Relaxed surfaces of MgLi2SnSe4 (P21)

Miller indices refer to the conventional cell with roughly a = 8.4 Å, b = 6.8 Å, c = 7.2 Å, beta = 90.1°. A slab's termination, or an adsorbate's site, needn't be the most stable one. Unless it was free, the lattice is the bulk crystal's, which may come from another functional.

A (101) slab (8 Li, 4 Mg, 16 Se and 4 Sn atoms), relaxed in r2SCAN+rVV10:
32
Lattice="6.7684 0 0 0 11.0645 0 0 0 24.3649" pbc="T T F"
Se 5.976 10.242 7.121
Se 2.601 7.613 7.572
Li 3.508 9.955 7.578
Mg 0.226 8.207 8.148
Se 5.982 3.081 8.401
Li 3.528 3.028 8.761
Sn 6.708 0.797 8.93
Se 2.509 0.721 8.99
Se 5.895 6.825 9.914
Sn 3.347 6.902 9.893
Li 6.741 4.48 10.351
Se 2.496 4.604 10.365
Mg 3.312 10.86 11.236
Se 5.925 10.874 11.217
Se 2.489 8.491 11.69
Li 6.699 8.371 11.752
Li 3.315 3.881 12.613
Se 5.873 3.761 12.675
Se 2.541 1.378 13.148
Mg 6.696 1.392 13.129
Se 5.88 7.648 14
Li 3.356 7.771 14.014
Sn 6.731 5.35 14.472
Se 2.511 5.427 14.451
Sn 3.324 0.39 15.435
Se 5.894 0.466 15.375
Li 0.144 9.223 15.603
Se 2.598 9.171 15.964
Mg 3.611 4.045 16.216
Li 0.124 2.296 16.787
Se 5.986 4.639 16.793
Se 2.592 2.01 17.244

A (001) slab (8 Li, 4 Mg, 16 Se and 4 Sn atoms), relaxed in r2SCAN+rVV10:
32
Lattice="6.7684 0 0 0 8.4071 0 0 0 26.3219" pbc="T T F"
Se 2.651 0.004 7.026
Se 2.673 4.238 6.989
Li 0.25 4.178 7.462
Mg 0.301 8.388 7.855
Sn 3.348 6.28 8.218
Li 3.286 2.171 8.344
Se 5.916 6.234 8.337
Se 5.892 2.121 8.472
Se 2.485 6.313 10.638
Se 2.503 2.153 10.809
Li 6.697 6.201 10.755
Sn 6.737 2.21 10.873
Li 3.348 4.277 11.885
Mg 3.305 8.386 11.857
Se 5.919 0.02 11.975
Se 5.864 4.198 12.063
Se 2.535 0.032 14.347
Se 2.48 4.261 14.259
Li 6.733 4.183 14.437
Mg 6.689 0.074 14.465
Sn 3.353 6.25 15.449
Se 5.887 6.306 15.513
Li 3.313 2.259 15.567
Se 5.87 2.147 15.684
Se 2.508 6.339 17.85
Se 2.532 2.226 17.985
Li 6.67 6.289 17.978
Sn 6.733 2.18 18.104
Mg 3.685 0.072 18.467
Li 3.634 4.281 18.86
Se 6.035 0.048 19.296
Se 6.057 4.222 19.333

A (10-1) slab (8 Li, 4 Mg, 16 Se and 4 Sn atoms), relaxed in r2SCAN+rVV10:
32
Lattice="6.7684 0 0 0 11.0379 0 0 0 24.2379" pbc="T T F"
Se 5.967 2.27 6.982
Li 3.549 2.722 7.447
Se 2.575 5.058 7.469
Li 0.148 4.446 7.741
Se 5.996 9.491 8.423
Se 2.494 0.901 8.886
Sn 6.684 0.905 8.917
Mg 3.565 9.708 9.017
Sn 3.371 5.58 9.743
Se 5.911 5.654 9.723
Mg 6.705 7.977 10.391
Se 2.537 7.935 10.478
Se 5.892 1.583 11.2
Li 3.364 1.674 11.184
Li 6.698 3.978 11.425
Se 2.489 4.036 11.556
Se 5.874 8.744 12.682
Li 3.314 8.803 12.813
Se 2.507 0.159 13.037
Li 6.748 0.068 13.054
Mg 3.32 4.803 13.846
Se 5.921 4.845 13.76
Se 2.527 7.126 14.515
Sn 6.755 7.2 14.495
Mg 0.181 3.072 15.22
Sn 3.3 0.837 15.32
Se 5.878 0.841 15.352
Se 2.611 3.289 15.815
Li 3.532 8.334 16.497
Se 5.959 7.722 16.768
Li 0.165 10.058 16.791
Se 2.583 10.51 17.256

A (203) slab (20 Li, 10 Mg, 40 Se and 10 Sn atoms), relaxed in r2SCAN+rVV10 with the first 48 atoms held:
80
Lattice="6.7684 0 0 0 29.0462 0 0 0 26.7844" pbc="T T F"
Li 6.753 2.202 11.32
Se 2.542 2.278 11.297
Mg 3.376 4.684 11.272
Se 5.98 4.719 11.309
Li 0.036 9.569 11.323
Se 2.551 9.614 11.273
Sn 3.409 11.947 11.319
Se 5.946 11.948 11.273
Sn 0.024 16.905 11.314
Li 3.421 19.282 11.309
Se 2.596 24.133 11.323
Li 3.369 26.649 11.312
Se 5.926 26.574 11.335
Se 2.562 16.903 11.359
Se 5.936 19.238 11.36
Mg 6.76 24.167 11.36
Mg 3.376 15.552 13.348
Se 2.551 20.482 13.349
Se 5.946 22.816 13.349
Li 3.421 1.104 13.385
Se 5.936 1.06 13.436
Se 2.596 5.955 13.399
Mg 6.76 5.989 13.436
Se 5.926 8.396 13.411
Li 3.369 8.471 13.388
Se 2.542 13.146 13.374
Li 6.753 13.07 13.396
Se 5.98 15.587 13.385
Li 0.036 20.437 13.399
Sn 3.409 22.815 13.395
Sn 0.024 27.773 13.39
Se 2.562 27.771 13.436
Se 2.551 2.303 15.425
Se 5.946 4.638 15.425
Se 2.542 24.014 15.45
Mg 3.376 26.42 15.425
Li 0.036 2.259 15.475
Sn 3.409 4.637 15.471
Sn 0.024 9.594 15.466
Se 2.562 9.593 15.512
Se 5.936 11.928 15.512
Li 3.421 11.972 15.462
Se 2.596 16.823 15.475
Mg 6.76 16.857 15.512
Li 3.369 19.339 15.464
Se 5.926 19.264 15.487
Li 6.753 23.938 15.472
Se 5.98 26.455 15.461
Se 2.655 2.237 7.084
Se 6.024 4.928 7.144
Li 3.567 4.516 7.542
Mg 0.293 2.739 7.751
Se 2.688 27.695 9.116
Sn 3.365 1.029 9.211
Se 5.937 1.061 9.211
Sn 6.758 6.134 9.249
Se 6.048 8.483 9.174
Se 2.683 13.093 9.16
Se 6.041 15.766 9.175
Se 2.561 6.043 9.268
Li 3.595 8.344 9.432
Li 0.268 27.906 9.51
Li 3.581 15.385 9.612
Mg 0.29 13.56 9.735
Mg 3.674 7.982 17.049
Li 0.196 6.156 17.172
Li 3.652 22.681 17.274
Li 0.211 13.197 17.352
Sn 3.374 15.407 17.535
Se 5.945 15.498 17.516
Se 2.657 5.776 17.609
Se 6.067 8.448 17.625
Se 2.664 13.059 17.61
Se 2.553 20.481 17.573
Sn 6.749 20.512 17.574
Se 6.072 22.892 17.669
Mg 3.677 18.802 19.034
Li 0.182 17.026 19.243
Se 2.64 16.613 19.64
Se 6.039 19.304 19.701
